Relaxed surfaces of Eu2Pd4As3 (I-4m2)

Miller indices refer to the conventional cell with roughly a = 4.3 Å, c = 20.4 Å. A slab's termination, or an adsorbate's site, needn't be the most stable one. Unless it was free, the lattice is the bulk crystal's, which may come from another functional.

A (001) slab (6 As, 4 Eu and 8 Pd atoms, net moment 27.3 μB), relaxed in RPBE with the first 6 atoms held:
18
Lattice="6.1503 0 0 0 6.1503 0 0 0 25.5782" pbc="T T F"
Pd 0 0 11.29
Pd 3.075 3.075 11.29
Eu 3.075 0 12.656
Eu 0 3.075 12.656
As 0 0 13.772
As 3.075 3.075 13.772
Eu 1.621 4.696 9.028
Pd 5.657 2.582 9.2
Pd 3.777 0.702 9.639
As 1.522 1.556 10.082
As 4.631 4.597 10.082
Pd 1.555 1.518 15.188
Pd 4.592 1.517 15.238
Pd 1.555 4.63 15.174
Pd 4.593 4.63 15.188
As 3.068 3.091 16.708
As 0.016 6.143 16.708
Eu 0.01 3.085 17.385

A (001) slab with C added as an adsorbate (6 As, 1 C, 4 Eu and 8 Pd atoms, net moment 27.2 μB), relaxed in RPBE with the first 13 atoms held:
19
Lattice="6.1503 0 0 0 6.1503 0 0 0 25.5782" pbc="T T F"
Eu 0.01 3.085 6.943
As 3.068 3.091 7.62
As 0.016 6.143 7.62
Pd 1.555 1.518 9.141
Pd 4.592 1.517 9.091
Pd 4.593 4.63 9.141
Pd 1.555 4.63 9.154
As 0 0 10.556
As 3.075 3.075 10.556
Eu 3.075 0 11.672
Eu 0 3.075 11.672
Pd 0 0 13.038
Pd 3.075 3.075 13.038
As 4.466 4.654 14.239
As 1.741 1.463 14.326
Pd 5.822 2.783 14.889
Pd 4.045 0.77 14.982
C 0.06 0.76 15.177
Eu 1.55 4.885 15.605

A (001) slab (6 As, 4 Eu and 8 Pd atoms, net moment 27.4 μB), relaxed in RPBE with the first 13 atoms held:
18
Lattice="6.1503 0 0 0 6.1503 0 0 0 25.5782" pbc="T T F"
Eu 0.01 3.085 6.943
As 3.068 3.091 7.62
As 0.016 6.143 7.62
Pd 1.555 1.518 9.141
Pd 4.592 1.517 9.091
Pd 4.593 4.63 9.141
Pd 1.555 4.63 9.154
As 0 0 10.556
As 3.075 3.075 10.556
Eu 3.075 0 11.672
Eu 0 3.075 11.672
Pd 0 0 13.038
Pd 3.075 3.075 13.038
As 1.524 1.554 14.233
As 4.629 4.599 14.233
Pd 3.772 0.696 14.697
Pd 5.655 2.58 15.1
Eu 1.617 4.693 15.297

A (001) slab with CH3 added as an adsorbate (6 As, 1 C, 4 Eu, 3 H and 8 Pd atoms, net moment 27.2 μB), relaxed in RPBE with the first 13 atoms held:
22
Lattice="6.1503 0 0 0 6.1503 0 0 0 25.5782" pbc="T T F"
Eu 0.01 3.085 6.943
As 3.068 3.091 7.62
As 0.016 6.143 7.62
Pd 1.555 1.518 9.141
Pd 4.592 1.517 9.091
Pd 4.593 4.63 9.141
Pd 1.555 4.63 9.154
As 0 0 10.556
As 3.075 3.075 10.556
Eu 3.075 0 11.672
Eu 0 3.075 11.672
Pd 0 0 13.038
Pd 3.075 3.075 13.038
As 1.503 1.562 14.246
As 4.637 4.578 14.246
Pd 3.839 0.764 14.589
Pd 5.724 2.649 15.396
Eu 1.654 4.729 15.353
C 0.241 3.317 17.355
H 1.297 3.094 17.602
H 0.019 4.373 17.602
H 5.784 2.71 18.042

A (001) slab with CH3 added as an adsorbate (6 As, 1 C, 4 Eu, 3 H and 8 Pd atoms, net moment 27.2 μB), relaxed in RPBE with the first 13 atoms held:
22
Lattice="6.1503 0 0 0 6.1503 0 0 0 25.5782" pbc="T T F"
Eu 0.01 3.085 6.943
As 3.068 3.091 7.62
As 0.016 6.143 7.62
Pd 1.555 1.518 9.141
Pd 4.592 1.517 9.091
Pd 4.593 4.63 9.141
Pd 1.555 4.63 9.154
As 0 0 10.556
As 3.075 3.075 10.556
Eu 3.075 0 11.672
Eu 0 3.075 11.672
Pd 0 0 13.038
Pd 3.075 3.075 13.038
As 1.5 1.564 14.254
As 4.639 4.575 14.255
Pd 3.838 0.762 14.588
Eu 1.646 4.72 15.339
Pd 5.733 2.656 15.424
C 0.115 3.183 17.454
H 0.915 3.92 17.688
H 5.356 3.565 17.941
H 0.42 2.251 17.95
